Relaxed structures from a DFT study of atomic H adsorbed on Ru(0001) precovered with 10.1 O per nm²

They can include metastable forms and reference structures, such as a clean host or a free molecule. Learned potentials proposed many of the starting structures, and made any amorphous part.

A slab (HO16Ru100), relaxed in rev-vdW-DF2 with the first 50 atoms held:
117
Lattice="13.5531 0 0 -6.7765 11.7373 0 0 0 20" pbc="T T F"
Ru 0 1.565 6
Ru 2.711 1.565 6
Ru 5.421 1.565 6
Ru 8.132 1.565 6
Ru 10.842 1.565 6
Ru -1.355 3.912 6
Ru 1.355 3.912 6
Ru 4.066 3.912 6
Ru 6.777 3.912 6
Ru 9.487 3.912 6
Ru -2.711 6.26 6
Ru 0 6.26 6
Ru 2.711 6.26 6
Ru 5.421 6.26 6
Ru 8.132 6.26 6
Ru -4.066 8.607 6
Ru -1.355 8.607 6
Ru 1.355 8.607 6
Ru 4.066 8.607 6
Ru 6.776 8.607 6
Ru -5.421 10.955 6
Ru -2.711 10.955 6
Ru 0 10.955 6
Ru 2.711 10.955 6
Ru 5.421 10.955 6
Ru 1.355 0.782 8.138
Ru 4.066 0.782 8.138
Ru 6.777 0.782 8.138
Ru 9.487 0.782 8.138
Ru 12.198 0.782 8.138
Ru 0 3.13 8.138
Ru 2.711 3.13 8.138
Ru 5.421 3.13 8.138
Ru 8.132 3.13 8.138
Ru 10.843 3.13 8.138
Ru -1.355 5.477 8.138
Ru 1.355 5.477 8.138
Ru 4.066 5.477 8.138
Ru 6.777 5.477 8.138
Ru 9.487 5.477 8.138
Ru -2.711 7.825 8.138
Ru 0 7.825 8.138
Ru 2.711 7.825 8.138
Ru 5.421 7.825 8.138
Ru 8.132 7.825 8.138
Ru -4.066 10.172 8.138
Ru -1.355 10.172 8.138
Ru 1.355 10.172 8.138
Ru 4.066 10.172 8.138
Ru 6.777 10.172 8.138
Ru -4.067 8.604 10.243
Ru 6.785 8.606 10.243
Ru 0.002 10.942 10.249
Ru 2.715 10.944 10.249
Ru -0.001 1.57 10.257
Ru 2.719 1.569 10.256
Ru 5.421 1.559 10.305
Ru 8.138 1.573 10.263
Ru 10.851 1.561 10.304
Ru -1.344 3.917 10.31
Ru 1.359 3.924 10.266
Ru 4.062 3.919 10.31
Ru 6.794 3.906 10.262
Ru 9.477 3.902 10.261
Ru 2.705 6.248 10.255
Ru -2.709 6.258 10.251
Ru 0.014 6.252 10.256
Ru 5.428 6.257 10.251
Ru 8.135 6.255 10.336
Ru -1.364 8.61 10.301
Ru 1.359 8.629 10.287
Ru 4.084 8.612 10.302
Ru -5.416 10.96 10.344
Ru -2.707 10.958 10.251
Ru 5.427 10.957 10.251
Ru 4.073 0.834 12.421
Ru 6.75 0.764 12.43
Ru 9.521 0.766 12.43
Ru 12.195 0.834 12.423
Ru 5.385 3.108 12.389
Ru 10.886 3.106 12.391
Ru -1.338 5.482 12.419
Ru 4.054 5.482 12.42
Ru 6.789 5.468 12.431
Ru 9.481 5.47 12.432
Ru -2.721 7.836 12.413
Ru -0.035 7.845 12.396
Ru 2.75 7.842 12.392
Ru 5.436 7.839 12.415
Ru 8.135 7.822 12.432
Ru -1.316 10.137 12.421
Ru 4.039 10.139 12.419
Ru -4.08 10.164 12.421
Ru 6.797 10.162 12.421
Ru 1.359 0.761 12.47
Ru -0.053 3.133 12.465
Ru 2.77 3.131 12.465
Ru 8.135 3.127 12.473
Ru 1.36 5.479 12.482
Ru 1.358 10.132 12.495
H 1.361 8.578 13.449
O 8.136 1.537 13.643
O -2.71 6.261 13.649
O 5.428 6.26 13.646
O -2.696 10.96 13.614
O 5.417 10.961 13.617
O -0.038 1.566 13.702
O 2.756 1.564 13.703
O 1.359 3.89 13.669
O 6.681 3.882 13.658
O 9.591 3.883 13.657
O -0.039 6.323 13.669
O 2.757 6.323 13.671
O -4.059 8.607 13.681
O 6.777 8.607 13.683
O -0.027 10.942 13.698
O 2.749 10.94 13.695

A slab (HO16Ru100), relaxed in rev-vdW-DF2 with the first 50 atoms held:
117
Lattice="13.5531 0 0 -6.7765 11.7373 0 0 0 20" pbc="T T F"
Ru 0 1.565 6
Ru 2.711 1.565 6
Ru 5.421 1.565 6
Ru 8.132 1.565 6
Ru 10.842 1.565 6
Ru -1.355 3.912 6
Ru 1.355 3.912 6
Ru 4.066 3.912 6
Ru 6.777 3.912 6
Ru 9.487 3.912 6
Ru -2.711 6.26 6
Ru 0 6.26 6
Ru 2.711 6.26 6
Ru 5.421 6.26 6
Ru 8.132 6.26 6
Ru -4.066 8.607 6
Ru -1.355 8.607 6
Ru 1.355 8.607 6
Ru 4.066 8.607 6
Ru 6.776 8.607 6
Ru -5.421 10.955 6
Ru -2.711 10.955 6
Ru 0 10.955 6
Ru 2.711 10.955 6
Ru 5.421 10.955 6
Ru 1.355 0.782 8.138
Ru 4.066 0.782 8.138
Ru 6.777 0.782 8.138
Ru 9.487 0.782 8.138
Ru 12.198 0.782 8.138
Ru 0 3.13 8.138
Ru 2.711 3.13 8.138
Ru 5.421 3.13 8.138
Ru 8.132 3.13 8.138
Ru 10.843 3.13 8.138
Ru -1.355 5.477 8.138
Ru 1.355 5.477 8.138
Ru 4.066 5.477 8.138
Ru 6.777 5.477 8.138
Ru 9.487 5.477 8.138
Ru -2.711 7.825 8.138
Ru 0 7.825 8.138
Ru 2.711 7.825 8.138
Ru 5.421 7.825 8.138
Ru 8.132 7.825 8.138
Ru -4.066 10.172 8.138
Ru -1.355 10.172 8.138
Ru 1.355 10.172 8.138
Ru 4.066 10.172 8.138
Ru 6.777 10.172 8.138
Ru 2.702 1.583 10.248
Ru 0.011 1.566 10.308
Ru 5.421 1.571 10.287
Ru 8.151 1.579 10.25
Ru 10.834 1.557 10.303
Ru -1.352 3.899 10.254
Ru 1.372 3.905 10.261
Ru 4.058 3.901 10.269
Ru 6.794 3.907 10.27
Ru 9.484 3.908 10.269
Ru 8.138 6.249 10.307
Ru -2.707 6.267 10.273
Ru 0.003 6.261 10.301
Ru 2.718 6.259 10.3
Ru 5.435 6.271 10.256
Ru -4.044 8.598 10.266
Ru -1.361 8.588 10.256
Ru 1.347 8.585 10.273
Ru 4.079 8.62 10.257
Ru 6.768 8.611 10.308
Ru -2.713 10.947 10.296
Ru 5.411 10.948 10.258
Ru -5.417 10.961 10.259
Ru -0.008 10.953 10.276
Ru 2.724 10.956 10.265
Ru 1.365 10.161 12.34
Ru 6.684 0.729 12.436
Ru 1.379 0.797 12.417
Ru 9.467 0.79 12.425
Ru 12.202 0.828 12.394
Ru -0.021 3.101 12.428
Ru 5.426 3.139 12.429
Ru -1.346 5.474 12.438
Ru 1.354 5.547 12.405
Ru 4.066 5.483 12.433
Ru 6.812 5.533 12.448
Ru 9.47 5.479 12.447
Ru 0.064 7.826 12.401
Ru 2.654 7.786 12.4
Ru 5.461 7.821 12.431
Ru 8.099 7.811 12.385
Ru -4.088 10.153 12.41
Ru 6.755 10.181 12.424
Ru -1.332 10.269 12.429
Ru 4.155 0.724 12.454
Ru 2.723 3.122 12.472
Ru 8.13 3.124 12.466
Ru 10.874 3.068 12.453
Ru -2.703 7.831 12.476
Ru 4.068 10.182 12.473
O 8.078 1.509 13.645
O 1.315 3.984 13.624
H 1.367 7.045 13.56
O 4.024 8.537 13.622
O -1.231 8.669 13.626
O 2.618 10.932 13.643
O -5.427 10.959 13.647
O 2.757 1.505 13.659
O -1.332 3.865 13.681
O 4.077 3.922 13.67
O 6.779 3.939 13.655
O 9.517 3.89 13.664
O -2.698 6.252 13.669
O 5.453 6.299 13.682
O -4.156 8.59 13.654
O 5.446 11.056 13.664
O -1.348 11.729 13.837

A slab (HO16Ru100), relaxed in rev-vdW-DF2 with the first 50 atoms held:
117
Lattice="13.5531 0 0 -6.7765 11.7373 0 0 0 20" pbc="T T F"
Ru 0 1.565 6
Ru 2.711 1.565 6
Ru 5.421 1.565 6
Ru 8.132 1.565 6
Ru 10.842 1.565 6
Ru -1.355 3.912 6
Ru 1.355 3.912 6
Ru 4.066 3.912 6
Ru 6.777 3.912 6
Ru 9.487 3.912 6
Ru -2.711 6.26 6
Ru 0 6.26 6
Ru 2.711 6.26 6
Ru 5.421 6.26 6
Ru 8.132 6.26 6
Ru -4.066 8.607 6
Ru -1.355 8.607 6
Ru 1.355 8.607 6
Ru 4.066 8.607 6
Ru 6.776 8.607 6
Ru -5.421 10.955 6
Ru -2.711 10.955 6
Ru 0 10.955 6
Ru 2.711 10.955 6
Ru 5.421 10.955 6
Ru 1.355 0.782 8.138
Ru 4.066 0.782 8.138
Ru 6.777 0.782 8.138
Ru 9.487 0.782 8.138
Ru 12.198 0.782 8.138
Ru 0 3.13 8.138
Ru 2.711 3.13 8.138
Ru 5.421 3.13 8.138
Ru 8.132 3.13 8.138
Ru 10.843 3.13 8.138
Ru -1.355 5.477 8.138
Ru 1.355 5.477 8.138
Ru 4.066 5.477 8.138
Ru 6.777 5.477 8.138
Ru 9.487 5.477 8.138
Ru -2.711 7.825 8.138
Ru 0 7.825 8.138
Ru 2.711 7.825 8.138
Ru 5.421 7.825 8.138
Ru 8.132 7.825 8.138
Ru -4.066 10.172 8.138
Ru -1.355 10.172 8.138
Ru 1.355 10.172 8.138
Ru 4.066 10.172 8.138
Ru 6.777 10.172 8.138
Ru 10.843 1.565 10.247
Ru -1.346 3.909 10.246
Ru 1.366 3.911 10.24
Ru -2.72 6.259 10.243
Ru 1.361 8.598 10.239
Ru -2.69 10.97 10.248
Ru 5.42 10.971 10.238
Ru -0.007 1.577 10.313
Ru 2.723 1.558 10.266
Ru 5.413 1.559 10.271
Ru 8.134 1.555 10.256
Ru 4.068 3.895 10.308
Ru 6.779 3.921 10.274
Ru 9.493 3.916 10.346
Ru 5.442 6.249 10.261
Ru 8.122 6.232 10.25
Ru 0 6.266 10.318
Ru 2.713 6.277 10.277
Ru -4.052 8.599 10.301
Ru -1.355 8.615 10.252
Ru 4.066 8.619 10.262
Ru 6.77 8.609 10.296
Ru -5.426 10.947 10.269
Ru -0.012 10.952 10.308
Ru 2.725 10.954 10.307
Ru 9.455 0.745 12.418
Ru 1.319 0.809 12.37
Ru 12.252 0.759 12.419
Ru -0.002 3.143 12.44
Ru 5.399 3.122 12.448
Ru 10.853 3.131 12.426
Ru 2.721 3.179 12.437
Ru -1.395 5.457 12.442
Ru 1.416 5.495 12.398
Ru 4.037 5.466 12.365
Ru 9.486 5.492 12.446
Ru -2.681 7.798 12.419
Ru 2.666 7.816 12.43
Ru 5.396 7.806 12.407
Ru 8.123 7.932 12.448
Ru -4.15 10.115 12.438
Ru -1.381 10.175 12.422
Ru 1.368 10.22 12.387
Ru 4.096 10.194 12.418
Ru 6.877 10.157 12.446
Ru 6.804 0.723 12.466
Ru 4.059 0.773 12.475
Ru 8.166 3.128 12.459
Ru 6.78 5.482 12.475
Ru 0.033 7.847 12.461
H 0.041 6.263 13.413
O 10.848 1.526 13.624
O 2.609 1.571 13.633
O 5.319 6.229 13.646
O 4.054 8.608 13.633
O -2.772 10.897 13.65
O 5.438 1.546 13.68
O 8.162 1.521 13.697
O -1.355 3.881 13.694
O 6.784 3.896 13.666
O 1.402 3.988 13.678
O -2.734 6.259 13.703
O 8.146 6.341 13.655
O -1.349 8.633 13.668
O 1.377 8.727 13.677
O 5.502 10.94 13.667
O -5.425 9.396 13.836

A slab (HO16Ru100), relaxed in rev-vdW-DF2 with the first 50 atoms held:
117
Lattice="13.5531 0 0 -6.7765 11.7373 0 0 0 20" pbc="T T F"
Ru 0 1.565 6
Ru 2.711 1.565 6
Ru 5.421 1.565 6
Ru 8.132 1.565 6
Ru 10.842 1.565 6
Ru -1.355 3.912 6
Ru 1.355 3.912 6
Ru 4.066 3.912 6
Ru 6.777 3.912 6
Ru 9.487 3.912 6
Ru -2.711 6.26 6
Ru 0 6.26 6
Ru 2.711 6.26 6
Ru 5.421 6.26 6
Ru 8.132 6.26 6
Ru -4.066 8.607 6
Ru -1.355 8.607 6
Ru 1.355 8.607 6
Ru 4.066 8.607 6
Ru 6.776 8.607 6
Ru -5.421 10.955 6
Ru -2.711 10.955 6
Ru 0 10.955 6
Ru 2.711 10.955 6
Ru 5.421 10.955 6
Ru 1.355 0.782 8.138
Ru 4.066 0.782 8.138
Ru 6.777 0.782 8.138
Ru 9.487 0.782 8.138
Ru 12.198 0.782 8.138
Ru 0 3.13 8.138
Ru 2.711 3.13 8.138
Ru 5.421 3.13 8.138
Ru 8.132 3.13 8.138
Ru 10.843 3.13 8.138
Ru -1.355 5.477 8.138
Ru 1.355 5.477 8.138
Ru 4.066 5.477 8.138
Ru 6.777 5.477 8.138
Ru 9.487 5.477 8.138
Ru -2.711 7.825 8.138
Ru 0 7.825 8.138
Ru 2.711 7.825 8.138
Ru 5.421 7.825 8.138
Ru 8.132 7.825 8.138
Ru -4.066 10.172 8.138
Ru -1.355 10.172 8.138
Ru 1.355 10.172 8.138
Ru 4.066 10.172 8.138
Ru 6.777 10.172 8.138
Ru 8.125 1.54 10.249
Ru 10.84 1.561 10.243
Ru -1.352 3.917 10.25
Ru -2.689 6.275 10.248
Ru 5.419 6.278 10.24
Ru 4.071 8.619 10.241
Ru 5.424 10.947 10.246
Ru -5.418 10.95 10.248
Ru 5.438 1.549 10.261
Ru 0.005 1.565 10.336
Ru 2.715 1.573 10.267
Ru 1.371 3.897 10.257
Ru 4.061 3.916 10.27
Ru 6.774 3.917 10.293
Ru 9.504 3.903 10.298
Ru -0.005 6.25 10.295
Ru 2.719 6.259 10.299
Ru 8.128 6.251 10.27
Ru -4.048 8.597 10.265
Ru -1.378 8.607 10.268
Ru 1.365 8.593 10.281
Ru 6.76 8.611 10.311
Ru -2.699 10.943 10.342
Ru -0.006 10.967 10.267
Ru 2.728 10.963 10.31
Ru 1.351 0.792 12.424
Ru 9.506 0.795 12.418
Ru 12.199 0.769 12.424
Ru 0.009 3.134 12.437
Ru 5.42 3.108 12.427
Ru 10.877 3.1 12.41
Ru 8.133 3.239 12.438
Ru 9.404 5.418 12.439
Ru -1.385 5.462 12.412
Ru 1.359 5.544 12.413
Ru 4.102 5.467 12.412
Ru 6.877 5.457 12.442
Ru 0.055 7.779 12.405
Ru 2.647 7.809 12.403
Ru 5.456 7.811 12.426
Ru 8.101 7.849 12.371
Ru -4.056 10.168 12.434
Ru 1.404 10.167 12.365
Ru 4.022 10.162 12.432
Ru 6.764 10.165 12.416
Ru 4.073 0.748 12.454
Ru 6.775 0.79 12.476
Ru 2.692 3.147 12.494
Ru -2.719 7.815 12.481
Ru -1.35 10.159 12.45
O 8.169 1.636 13.63
O -2.762 6.198 13.644
H 1.35 7.038 13.56
O 3.991 8.558 13.634
O 0.102 10.88 13.646
O 2.683 1.521 13.685
O 5.414 1.558 13.693
O 10.852 1.553 13.68
O -1.352 3.91 13.668
O 1.321 4.015 13.666
O 4.099 3.952 13.676
O 5.496 6.253 13.65
O -4.168 8.588 13.664
O -1.263 8.569 13.655
O 5.41 10.924 13.662
O -5.427 10.953 13.653
O 8.127 4.7 13.834
